Relaxed crystal structures

Cd3Si2As2Te4 (I-42d), relaxed in r2SCAN+rVV10:
{"group": "I-42d", "cell": {"a": 6.02, "c": 34.927}, "sites": [["Cd", "4b", 0, 0, 0.5], ["Cd", "8c", 0, 0, 0.1663], ["Si", "8c", 0, 0, 0.3385], ["As", "8d", 0.2776, 0.25, 0.125], ["Te", "16e", 0.2437, 0.8146, 0.0409]]}

Cd2SiTe4 (Pc), relaxed in r2SCAN+rVV10:
{"group": "Pn", "cell": {"a": 8.607, "b": 7.424, "c": 7.099, "beta": 90.83}, "sites": [["Si", "2a", 0, 0.832, 0], ["Cd", "2a", 0.5021, 0.8512, 0.0004], ["Cd", "2a", 0.2509, 0.3284, -0.0002], ["Te", "2a", 0.0333, 0.7966, 0.3534], ["Te", "2a", 0.471, 0.8448, 0.3993], ["Te", "2a", 0.2697, 0.3581, 0.3992], ["Te", "2a", 0.7283, 0.3155, 0.3425]]}

CuCd2AlTe4 (I-4), relaxed in r2SCAN+rVV10:
{"group": "I-4", "cell": {"a": 6.288, "c": 12.358}, "sites": [["Al", "2a", 0, 0, 0], ["Cd", "2b", 0, 0, 0.5], ["Cd", "2c", 0, 0.5, 0.25], ["Cu", "2d", 0, 0.5, 0.75], ["Te", "8g", 0.253, 0.2193, 0.1276]]}

Cd2SiTe2Se2 (C2), relaxed in r2SCAN+rVV10:
{"group": "I2", "cell": {"a": 5.94, "b": 11.577, "c": 5.933, "beta": 88.82}, "sites": [["Si", "2a", 0, 0, 0], ["Cd", "2a", 0, 0.5026, 0], ["Cd", "2b", 0.5, 0.2672, 0], ["Te", "4c", 0.1926, 0.1388, 0.2593], ["Se", "4c", 0.757, 0.88, 0.1956]]}

CdAlSbTe (Cc), relaxed in r2SCAN+rVV10:
{"group": "Cc", "cell": {"a": 9.017, "b": 9.018, "c": 7.684, "beta": 125.81}, "sites": [["Cd", "4a", 0, 0.1339, 0], ["Al", "4a", 0.0136, 0.3791, 0.4997], ["Sb", "4a", 0.1232, 0.3874, 0.2497], ["Te", "4a", 0.1466, 0.1364, 0.7497]]}
